Relaxed structures: LaScP

The amount of Zr in LaScP was varied, by putting it in place of one Sc atom in cells of 30 and 12 atoms. In each cell the atoms and the lattice relaxed.

Zr substituting for Sc in LaScP (I4/mmm), 10% Zr, relaxed in r2SCAN:
{"group": "C2/m", "cell": {"a": 13.385, "b": 15.843, "c": 9.464, "beta": 134.99}, "sites": [["La", "4g", 0, 0.3239, 0], ["La", "8j", 0.1007, 0.1764, 0.8011], ["La", "8j", 0.1987, 0.3228, 0.5995], ["P", "4g", 0, 0.1163, 0], ["P", "8j", 0.0999, 0.383, 0.8007], ["P", "8j", 0.1999, 0.1156, 0.5989], ["Sc", "2c", 0, 0, 0.5], ["Sc", "4i", 0.0975, 0, 0.2975], ["Sc", "4i", 0.0996, 0.5, 0.3056], ["Sc", "4i", 0.1992, 0.5, 0.0992], ["Sc", "4i", 0.2056, 0, 0.1074], ["Zr", "2d", 0, 0.5, 0.5]]}

Zr substituting for Sc in LaScP (I4/mmm), 10% Zr, relaxed in PBEsol:
{"group": "C2/m", "cell": {"a": 13.138, "b": 15.659, "c": 9.289, "beta": 134.97}, "sites": [["La", "4h", 0, 0.1759, 0.5], ["La", "8j", 0.1009, 0.3241, 0.9006], ["La", "8j", 0.1985, 0.1774, 0.2976], ["P", "4h", 0, 0.3824, 0.5], ["P", "8j", 0.0995, 0.1183, 0.8995], ["P", "8j", 0.2, 0.3832, 0.3011], ["Sc", "2b", 0, 0.5, 0], ["Sc", "4i", 0.0975, 0.5, 0.3981], ["Sc", "4i", 0.0999, 0, 0.3943], ["Sc", "4i", 0.1982, 0, 0.7985], ["Sc", "4i", 0.205, 0.5, 0.8031], ["Zr", "2a", 0, 0, 0]]}

Zr substituting for Sc in LaScP (I4/mmm), 10% Zr, relaxed in HSE06:
{"group": "C2/m", "cell": {"a": 13.402, "b": 15.733, "c": 9.475, "beta": 134.97}, "sites": [["La", "4h", 0, 0.1745, 0.5], ["La", "8j", 0.1006, 0.3233, 0.8998], ["La", "8j", 0.1995, 0.177, 0.299], ["P", "4h", 0, 0.3829, 0.5], ["P", "8j", 0.1001, 0.1169, 0.899], ["P", "8j", 0.1992, 0.3839, 0.3001], ["Sc", "2b", 0, 0.5, 0], ["Sc", "4i", 0.0956, 0.5, 0.3948], ["Sc", "4i", 0.1003, 0, 0.3913], ["Sc", "4i", 0.2013, 0, 0.8015], ["Sc", "4i", 0.2076, 0.5, 0.8044], ["Zr", "2a", 0, 0, 0]]}

Zr substituting for Sc in LaScP (I4/mmm), 25% Zr, relaxed in r2SCAN:
{"group": "C2/m", "cell": {"a": 5.974, "b": 15.874, "c": 5.972, "beta": 90.09}, "sites": [["La", "8j", 0.2486, 0.3234, 0.7489], ["P", "8j", 0.2489, 0.1165, 0.7509], ["Sc", "2a", 0, 0, 0], ["Sc", "2b", 0, 0.5, 0], ["Sc", "2c", 0, 0, 0.5], ["Zr", "2d", 0, 0.5, 0.5]]}

Zr substituting for Sc in LaScP (I4/mmm), 25% Zr, relaxed in PBEsol:
{"group": "C2/m", "cell": {"a": 5.859, "b": 15.731, "c": 5.857, "beta": 90.03}, "sites": [["La", "8j", 0.2485, 0.1766, 0.2511], ["P", "8j", 0.2494, 0.3825, 0.25], ["Sc", "2a", 0, 0, 0], ["Sc", "2b", 0, 0.5, 0], ["Sc", "2d", 0, 0.5, 0.5], ["Zr", "2c", 0, 0, 0.5]]}

Zr substituting for Sc in LaScP (I4/mmm), 25% Zr, relaxed in HSE06:
{"group": "C2/m", "cell": {"a": 5.995, "b": 15.716, "c": 5.995, "beta": 90.06}, "sites": [["La", "8j", 0.2488, 0.1763, 0.2491], ["P", "8j", 0.2486, 0.3833, 0.2511], ["Sc", "2b", 0, 0.5, 0], ["Sc", "2c", 0, 0, 0.5], ["Sc", "2d", 0, 0.5, 0.5], ["Zr", "2a", 0, 0, 0]]}
